Relaxed surfaces of MgRu2P (Cmcm)

Miller indices refer to the conventional cell with roughly a = 3.1 Å, b = 12.1 Å, c = 6.1 Å. A slab's termination, or an adsorbate's site, needn't be the most stable one. Unless it was free, the lattice is the bulk crystal's, which may come from another functional.

A (010) slab (6 Mg, 6 P and 12 Ru atoms), relaxed in r2SCAN:
24
Lattice="3.1162 0 0 0 6.1028 0 0 0 32.2734" pbc="T T F"
Mg 0 1.526 7.329
Ru 1.558 0.008 8.958
Ru 1.558 3.043 8.958
P 0 4.577 9.609
P 1.558 1.526 10.606
Ru 0 0.005 11.405
Ru 0 3.047 11.405
Mg 1.558 4.577 13.053
Mg 1.558 1.526 13.233
Ru 0 3.084 14.866
Ru 0 6.07 14.866
P 1.558 4.577 15.713
P 0 1.526 16.56
Ru 1.558 0.033 17.407
Ru 1.558 3.018 17.407
Mg 0 4.577 19.04
Mg 0 1.526 19.22
Ru 1.558 3.056 20.869
Ru 1.558 6.098 20.869
P 0 4.577 21.667
P 1.558 1.526 22.664
Ru 0 3.06 23.316
Ru 0 6.094 23.316
Mg 1.558 4.577 24.945

A (130) slab (10 Mg, 10 P and 20 Ru atoms), relaxed in r2SCAN:
40
Lattice="6.1028 0 0 0 7.6143 0 0 0 26.014" pbc="T T F"
P 4.577 0.281 7.302
Mg 4.577 3.843 7.895
Mg 1.526 3.856 7.981
Ru 3.098 6.295 8.073
Ru 6.056 6.295 8.073
Ru 3.081 1.55 8.406
Ru 6.073 1.55 8.406
P 1.526 0.042 8.956
P 4.577 5.92 9.704
Ru 3.077 4.272 10.337
Ru 6.077 4.272 10.337
Mg 4.577 1.873 10.512
Mg 1.526 2.045 10.647
Ru 0.033 7.242 10.76
Ru 3.019 7.242 10.76
P 1.526 5.599 11.387
P 4.577 3.953 12.087
Ru 3.087 2.34 12.879
Ru 6.067 2.34 12.879
Mg 4.577 7.534 12.955
Mg 1.526 0.081 13.059
Ru 0.036 5.274 13.135
Ru 3.016 5.274 13.135
P 1.526 3.662 13.927
P 4.577 2.015 14.627
Ru 3.084 0.372 15.254
Ru 6.07 0.372 15.254
Mg 4.577 5.569 15.367
Mg 1.526 5.741 15.502
Ru 0.026 3.342 15.677
Ru 3.026 3.342 15.677
P 1.526 1.695 16.31
P 4.577 7.572 17.058
Ru 0.03 6.064 17.608
Ru 3.021 6.064 17.608
Ru 0.046 1.32 17.941
Ru 3.005 1.32 17.941
Mg 4.577 3.759 18.033
Mg 1.526 3.771 18.119
P 1.526 7.334 18.712

A (021) slab (6 Mg, 6 P and 12 Ru atoms), relaxed in r2SCAN:
24
Lattice="3.1162 0 0 -1.5581 8.5658 0 0 0 25.4147" pbc="T T F"
Mg 0 7.14 7.11
Ru 0 0.861 7.437
P 1.558 2.487 7.553
Ru 1.558 4.758 7.695
P 0 5.388 9.203
Ru 0 3.089 9.349
Mg 1.558 0.765 9.604
Ru 1.558 7.086 9.618
Ru 0 5.425 11.496
Mg 1.558 3.175 11.569
Ru 0 0.835 11.852
P 1.558 7.102 11.906
P 1.558 1.333 13.509
Ru 0 7.601 13.562
Mg 1.558 5.261 13.846
Ru 0 3.01 13.919
Ru 1.558 1.349 15.796
Mg 1.558 7.67 15.811
Ru 0 5.346 16.065
P 0 3.047 16.212
Ru 1.558 3.678 17.72
P 1.558 5.949 17.862
Ru 0 7.575 17.978
Mg 0 1.295 18.305

A (150) slab (12 Mg, 12 P and 24 Ru atoms), relaxed in r2SCAN:
48
Lattice="6.1028 0 0 0 9.8398 0 0 0 25.6999" pbc="T T F"
Mg 1.526 2.796 7.302
P 4.577 6.724 7.354
Ru 3.1 4.985 7.762
Ru 6.054 4.985 7.762
Mg 4.577 0.12 8.766
Ru 3.09 7.618 8.805
Ru 6.064 7.618 8.805
Mg 1.526 0.046 8.952
P 1.526 6.024 8.958
P 4.577 4.067 9.152
Ru 3.056 2.402 9.521
Ru 6.098 2.402 9.521
Ru 0.017 5.129 10.57
Ru 3.034 5.129 10.57
P 1.526 3.419 10.841
Mg 4.577 7.381 10.912
P 4.577 1.633 11.057
Mg 1.526 7.51 11.074
Ru 3.084 9.741 11.352
Ru 6.07 9.741 11.352
Ru 0.031 2.643 12.431
Ru 3.021 2.643 12.431
P 1.526 0.87 12.722
Mg 4.577 4.862 12.772
Mg 1.526 5.007 12.928
P 4.577 8.999 12.978
Ru 3.082 7.226 13.269
Ru 6.072 7.226 13.269
Ru 0.032 0.128 14.348
Ru 3.019 0.128 14.348
Mg 4.577 2.359 14.626
P 1.526 8.236 14.643
Mg 1.526 2.488 14.788
P 4.577 6.45 14.859
Ru 3.069 4.74 15.13
Ru 6.085 4.74 15.13
Ru 0.005 7.467 16.179
Ru 3.046 7.467 16.179
P 1.526 5.802 16.548
P 4.577 3.845 16.742
Mg 4.577 9.823 16.748
Ru 0.039 2.252 16.895
Ru 3.013 2.252 16.895
Mg 1.526 9.749 16.934
Ru 0.049 4.884 17.938
Ru 3.003 4.884 17.938
P 1.526 3.145 18.346
Mg 4.577 7.073 18.398
